Relaxed structures from a DFT study of one Ni atom on free-standing monolayer 1T-HfSe2 with two Se vacancies, one in each face and as close as they can be

They can include metastable forms and reference structures, such as a clean host or a free molecule. Learned potentials proposed many of the starting structures, and made any amorphous part.

A slab (Hf16NiSe30), relaxed in r2SCAN+rVV10:
47
Lattice="15.019 0 0 -7.5095 13.0068 0 0 0 17" pbc="T T F"
Se 0.908 2.736 6.799
Se -0.956 5.961 6.848
Se -2.829 9.206 6.848
Se -4.69 12.432 6.799
Se 4.713 2.725 6.897
Se 12.223 2.684 6.918
Se 10.285 5.943 6.873
Se 2.862 5.977 6.853
Se 0.965 9.233 6.879
Se 8.432 9.25 6.919
Se -0.906 12.504 6.853
Se 8.467 2.704 6.97
Se 6.571 5.988 6.971
Se 4.71 9.312 7.019
Se 2.905 12.437 7.018
Hf 2.745 1.589 8.357
Hf -2.848 4.933 8.417
Hf 0.983 4.933 8.37
Hf -4.665 8.081 8.418
Hf -0.938 8.135 8.369
Hf -2.75 11.399 8.37
Hf 6.547 1.647 8.504
Hf 10.323 1.639 8.53
Hf -0.878 1.883 8.505
Hf 4.696 4.853 8.504
Hf 8.439 4.877 8.549
Hf 2.788 8.068 8.458
Hf 6.577 8.127 8.531
Hf -6.321 11.313 8.505
Hf 0.867 11.395 8.458
Hf 4.415 11.225 8.768
Ni 0.85 0.496 9.751
Se 12.401 0.53 9.944
Se 6.656 10.483 9.944
Se 4.605 0.525 9.974
Se 2.752 3.732 9.974
Se -0.895 3.869 10.043
Se 0.912 7.032 9.983
Se -2.792 7.064 10.002
Se -4.61 10.304 10.044
Se -0.968 10.288 9.983
Se 8.446 0.539 10.065
Se 6.56 3.792 10.084
Se 10.365 3.815 10.054
Se 4.686 7.052 10.065
Se 8.483 7.076 10.054
Se 2.657 10.21 10.201

A slab (Hf16NiSe30), relaxed in r2SCAN+rVV10:
47
Lattice="15.019 0 0 -7.5095 13.0068 0 0 0 17" pbc="T T F"
Se 4.823 2.787 6.818
Se 0.899 2.628 6.936
Se 12.119 2.71 6.923
Se -0.962 5.943 6.912
Se 10.294 5.946 6.938
Se 2.834 5.972 6.91
Se 8.404 9.144 6.924
Se -2.846 9.205 6.912
Se 0.941 9.217 6.905
Se -4.788 12.475 6.936
Se -0.923 12.479 6.91
Se 8.471 2.719 6.992
Se 6.588 5.98 6.991
Se 4.72 9.292 7.039
Se 2.895 12.452 7.039
Hf 3.046 1.761 8.228
Hf 0.942 4.909 8.442
Hf -0.95 8.125 8.438
Hf -2.79 11.372 8.442
Hf 6.656 1.625 8.534
Hf -1.039 1.822 8.451
Hf 12.158 4.94 8.514
Hf 4.734 4.956 8.534
Hf 2.775 8.104 8.487
Hf 10.354 8.062 8.514
Hf -6.453 11.199 8.451
Hf 0.894 11.362 8.487
Hf 10.325 1.631 8.585
Hf 8.448 4.88 8.597
Hf 6.572 8.129 8.585
Hf 4.518 11.282 8.723
Ni 6.705 12.544 9.439
Se 4.601 0.573 9.96
Se 2.795 3.701 9.96
Se 0.916 7.018 10.031
Se -0.976 10.294 10.031
Se 8.414 0.516 10.116
Se 12.216 0.595 10.147
Se -0.912 3.792 10.073
Se 6.559 3.789 10.098
Se 10.345 3.812 10.116
Se 4.652 7.032 10.116
Se -2.786 7.065 10.09
Se 8.472 7.057 10.116
Se -4.683 10.325 10.073
Se 6.621 10.285 10.147
Se 2.713 10.24 10.182

A slab (Hf16NiSe30), relaxed in r2SCAN+rVV10:
47
Lattice="15.019 0 0 -7.5095 13.0068 0 0 0 17" pbc="T T F"
Se 4.857 2.807 6.798
Se -0.97 5.94 6.945
Se 2.828 5.964 6.933
Se -2.852 9.2 6.945
Se 0.954 9.224 6.914
Se -0.932 12.478 6.934
Se 8.482 2.729 7.017
Se 12.123 2.712 6.956
Se 6.602 5.985 7.016
Se 10.306 5.953 6.998
Se 8.409 9.147 6.956
Se 4.762 9.285 7.026
Se 2.91 12.493 7.026
Se 0.856 2.532 7.055
Se -4.89 12.485 7.055
Ni 6.665 12.52 7.249
Hf 3.099 1.792 8.23
Hf -0.925 8.139 8.45
Hf 6.647 1.622 8.541
Hf 13.834 1.705 8.496
Hf 0.937 4.889 8.467
Hf 4.726 4.95 8.54
Hf 2.818 8.165 8.494
Hf 8.393 11.131 8.497
Hf -2.808 11.376 8.467
Hf 0.969 11.369 8.494
Hf 10.264 1.619 8.63
Hf -2.84 4.936 8.582
Hf 8.452 4.882 8.631
Hf -4.657 8.082 8.583
Hf 6.531 8.083 8.63
Hf 4.773 11.43 8.641
Se 4.608 0.579 9.979
Se 2.804 3.704 9.979
Se 0.943 7.028 10.027
Se -0.953 10.313 10.028
Se 8.419 0.512 10.146
Se -0.918 3.767 10.081
Se 6.548 3.783 10.12
Se 4.651 7.039 10.146
Se -2.77 7.074 10.127
Se -4.707 10.332 10.082
Se 2.803 10.292 10.101
Se 12.203 0.585 10.202
Se 10.342 3.811 10.152
Se 8.469 7.055 10.152
Se 6.606 10.28 10.202
